Relaxed surfaces of Li2RuTaO6 (Pc)

Miller indices refer to the conventional cell with roughly a = 7.4 Å, b = 5.1 Å, c = 5.4 Å, beta = 85.8°. A slab's termination, or an adsorbate's site, needn't be the most stable one. Unless it was free, the lattice is the bulk crystal's, which may come from another functional.

A (100) slab (8 Li, 24 O, 4 Ru and 4 Ta atoms), relaxed in r2SCAN with the first 14 atoms held:
40
Lattice="5.0635 0 0 0 5.3745 0 0 0 28.6961" pbc="T T F"
Ru 3.81 0.559 11.779
Ru 1.253 3.246 11.779
O 2.222 1.572 12.155
O 2.841 4.259 12.155
O 4.463 0.607 13.542
O 0.601 3.294 13.542
Li 1.28 1.144 13.827
Li 3.783 3.832 13.827
O 2.82 2.453 14.869
O 2.243 5.14 14.869
Ta 3.791 0.926 15.497
Ta 1.273 3.613 15.497
O 0.391 1.809 15.832
O 4.672 4.497 15.832
O 2.721 1.786 7.32
O 2.343 4.473 7.32
Ta 3.676 0.314 8.084
Ta 1.388 3.001 8.084
O 0.228 1.381 8.191
O 4.836 4.069 8.19
O 3.106 0.325 9.833
O 1.958 3.012 9.833
Li 1.2 0.859 10.221
Li 3.863 3.547 10.223
O 4.797 2.107 11.16
O 0.267 4.794 11.16
O 3.166 0.958 17.265
O 1.897 3.645 17.265
Li 1.282 1.483 17.66
Li 3.782 4.17 17.66
O 0.292 0.058 18.635
O 4.772 2.746 18.635
Ru 3.816 1.19 19.224
Ru 1.248 3.877 19.224
O 2.2 2.174 19.59
O 2.865 4.861 19.59
O 4.393 1.172 20.952
O 0.671 3.859 20.952
Li 1.013 1.956 21.062
Li 4.051 4.643 21.062

A (010) slab (12 Li, 36 O, 6 Ru and 6 Ta atoms), relaxed in r2SCAN:
60
Lattice="5.3745 0 0 0.6087 7.4192 0 0 0 29.5131" pbc="T T F"
O 1.618 3.112 7.354
O 3.669 0.369 7.625
O 5.668 5.591 7.879
Li 2.909 2.036 8.252
Li 3.463 5.88 8.273
Ta 0.415 3.767 8.497
Ru 5.712 7.415 8.615
O 5.349 1.832 9.06
O 3.817 4.021 9.135
O 2.177 6.893 9.426
O 1.259 4.119 10.107
O 4.872 6.836 10.152
O 2.685 1.782 10.307
Li 0.616 2.056 10.948
Ta 3.111 3.69 10.897
Ru 3.178 7.414 10.969
Li 0.946 5.835 11.055
O 3.071 5.497 11.574
O 0.959 0.376 11.914
O 4.623 3.119 11.885
O 1.918 3.134 12.484
O 3.655 0.378 12.585
O 5.747 5.519 12.89
Ru 5.284 0.003 13.527
Li 3.267 2.078 13.487
Ta 0.398 3.708 13.487
Li 3.55 5.826 13.471
O 5.404 1.786 14.144
O 3.947 4.045 14.36
O 2.157 6.863 14.454
O 4.844 6.863 15.06
O 1.259 4.044 15.154
O 2.717 1.786 15.37
Ru 2.597 0.004 15.987
Li 0.579 2.078 16.026
Ta 3.085 3.708 16.027
Li 0.864 5.826 16.042
O 3.059 5.519 16.624
O 0.968 0.379 16.929
O 4.605 3.135 17.03
O 3.646 0.377 17.6
O 1.936 3.119 17.629
O 5.758 5.498 17.94
Li 3.634 5.835 18.459
Ru 5.865 7.415 18.545
Li 3.302 2.056 18.566
Ta 0.425 3.691 18.617
O 5.373 1.782 19.207
O 3.946 4.119 19.407
O 2.185 6.837 19.363
O 4.864 6.894 20.088
O 1.13 4.023 20.378
O 2.66 1.833 20.455
Ru 3.025 7.415 20.9
Ta 3.103 3.768 21.017
Li 0.776 5.881 21.24
Li 0.222 2.036 21.263
O 2.982 5.591 21.635
O 0.982 0.369 21.889
O 4.306 3.112 22.16

A (100) slab (8 Li, 24 O, 4 Ru and 4 Ta atoms), relaxed in r2SCAN with the first 16 atoms held:
40
Lattice="5.0635 0 0 0 5.3745 0 0 0 28.7473" pbc="T T F"
Ta 3.791 0.926 11.734
Ta 1.273 3.613 11.734
O 0.391 1.809 12.069
O 4.672 4.497 12.069
O 3.168 0.953 13.53
O 1.896 3.641 13.53
Li 1.269 1.456 13.878
Li 3.795 4.143 13.878
O 0.282 0.038 14.869
O 4.781 2.726 14.869
Ru 3.81 1.168 15.436
Ru 1.253 3.855 15.436
O 2.222 2.181 15.812
O 2.841 4.868 15.812
O 4.463 1.215 17.199
O 0.601 3.903 17.199
O 4.846 2.093 7.424
O 0.218 4.78 7.424
Ru 3.882 0.624 8.027
Ru 1.182 3.311 8.027
O 2.315 1.69 8.264
O 2.749 4.377 8.264
O 4.529 0.582 9.749
O 0.535 3.269 9.749
Li 1.372 1.14 9.968
Li 3.691 3.826 9.967
O 2.795 2.418 11.041
O 2.268 5.106 11.041
Li 1.296 1.808 17.553
Li 3.768 4.495 17.553
O 2.249 0.395 18.549
O 2.814 3.082 18.549
Ta 3.78 1.581 19.246
Ta 1.284 4.268 19.246
O 0.412 2.444 19.522
O 4.652 5.131 19.522
O 3.203 1.513 20.987
O 1.86 4.2 20.987
Li 1.549 2.323 21.165
Li 3.515 5.01 21.165

A (011) slab (12 Li, 36 O, 6 Ru and 6 Ta atoms), relaxed in r2SCAN with the first 20 atoms held:
60
Lattice="7.3841 0 0 0.443 7.431 0 0 0 24.971" pbc="T T F"
O 3.538 4.605 11.13
O 7.001 0.929 11.233
O 1.982 2.313 11.156
O 5.902 6.072 11.208
Ru 1.5 0.578 11.696
Ru 5.175 0.579 11.715
Ta 5.455 4.304 11.743
Ta 1.754 4.305 11.753
O 3.3 0.032 12.089
O 4.762 2.368 12.122
O 7.232 3.697 12.119
O 1.347 6.124 12.124
O 5.643 0.113 13.519
O 1.148 1.058 13.523
O 2.2 3.777 13.539
O 4.957 4.741 13.538
Li 0.191 2.749 13.821
Li 3.864 2.75 13.841
Li 0.41 6.569 13.828
Li 4.099 6.569 13.832
O 6.996 4.239 7.209
O 5.361 2.095 7.384
O 1.787 5.967 7.428
O 3.098 0.625 7.535
O 3.315 3.788 7.83
Ta 5.248 4.029 8.027
Ta 1.399 4.187 8.003
Ru 1.362 0.344 8.1
Ru 4.965 0.44 8.085
O 1.083 2.228 8.327
O 5.03 5.897 8.319
O 6.788 0.061 8.381
O 4.493 0.833 9.824
O 5.617 3.527 9.764
O 1.047 4.584 9.761
O 2.192 7.249 9.817
Li 7.407 2.473 10.109
Li 3.962 6.33 10.15
Li 7.545 6.443 10.168
Li 3.674 2.534 10.315
O 5.911 2.521 14.84
O 7.458 4.815 14.834
O 3.526 1.138 14.87
O 2.435 6.281 14.894
Ru 1.734 0.793 15.438
Ru 5.429 0.815 15.418
Ta 1.989 4.526 15.53
Ta 5.7 4.522 15.543
O 7.222 0.247 15.78
O 1.302 2.597 15.841
O 3.786 3.895 15.827
O 5.26 6.351 15.836
O 5.007 1.176 17.142
O 2.103 0.341 17.159
O 6.036 3.964 17.263
O 1.503 4.903 17.265
Li 0.954 6.683 17.319
Li 4.272 7.098 17.266
Li 4.437 2.937 17.364
Li 0.385 3.343 17.439

A (201) slab (16 Li, 48 O, 8 Ru and 8 Ta atoms, net moment 2 μB), relaxed in r2SCAN with the first 29 atoms held:
80
Lattice="5.0635 0 0 0 12.5648 0 0 0 27.2586" pbc="T T F"
O 3.168 1.354 11.297
Ta 1.273 4.56 11.418
Ru 1.253 10.797 11.375
O 2.243 6.164 11.814
Li 1.28 7.892 11.786
O 0.282 12.389 11.837
Li 1.269 1.554 11.875
O 4.672 5.076 12.21
O 2.841 11.393 12.277
O 0.601 9.795 12.826
O 1.896 3.523 12.883
Ru 3.81 0.401 12.962
Ta 3.791 6.729 13.005
O 4.781 1.993 13.424
O 2.82 8.332 13.4
Li 3.783 10.06 13.373
Li 3.795 3.723 13.461
O 0.391 7.244 13.797
O 2.222 0.997 13.864
O 4.463 11.963 14.413
Ru 1.253 2.57 14.549
O 3.168 5.691 14.47
Ta 1.273 8.898 14.592
O 0.282 4.162 15.011
Li 1.269 5.891 15.048
O 2.243 10.501 14.987
Li 1.28 12.229 14.96
O 4.672 9.413 15.384
O 2.841 3.165 15.45
O 1.349 5.853 7.01
O 1.202 11.836 7.054
Li 1.45 10.052 7.549
Li 1.338 3.581 7.828
O 4.609 3.353 8.109
O 3.13 9.561 8.285
O 2.217 1.932 8.414
Ta 1.238 0.316 8.496
Ru 1.277 6.697 8.48
O 0.358 8.236 8.546
O 4.558 0.689 9.051
O 2.913 7.046 9.166
Ta 3.859 2.578 9.53
O 0.521 5.646 9.724
Ru 3.767 8.817 9.768
O 1.968 11.766 9.803
O 2.754 4.072 10.149
O 4.766 10.316 10.31
Li 3.742 5.776 10.365
Li 3.779 12.105 10.39
O 0.321 2.961 10.698
O 2.241 9.219 10.808
O 4.44 7.638 11.3
Li 3.794 1.504 15.519
Li 3.816 7.821 16.013
O 1.944 7.867 16.047
O 0.614 1.53 16.061
Ru 3.828 4.751 16.059
Ta 3.792 11.083 16.068
O 2.827 0.114 16.619
O 4.854 6.366 16.561
O 2.312 5.306 17.122
O 0.332 11.58 17.07
O 4.505 3.701 17.649
O 3.216 9.961 17.614
Ru 1.282 6.841 17.715
Ta 1.238 0.582 17.823
Li 1.177 4.195 18.146
O 0.454 8.623 18.137
Li 1.416 10.334 18.133
O 1.946 2.388 18.446
Ta 3.737 2.667 18.948
O 2.914 7.396 18.915
O 4.686 1.004 18.998
Ru 3.912 8.899 19.044
O 0.642 5.925 19.133
O 1.996 12.106 19.108
Li 3.74 11.903 19.68
Li 3.943 5.598 19.753
O 3.756 3.766 20.35
O 3.997 9.997 20.359
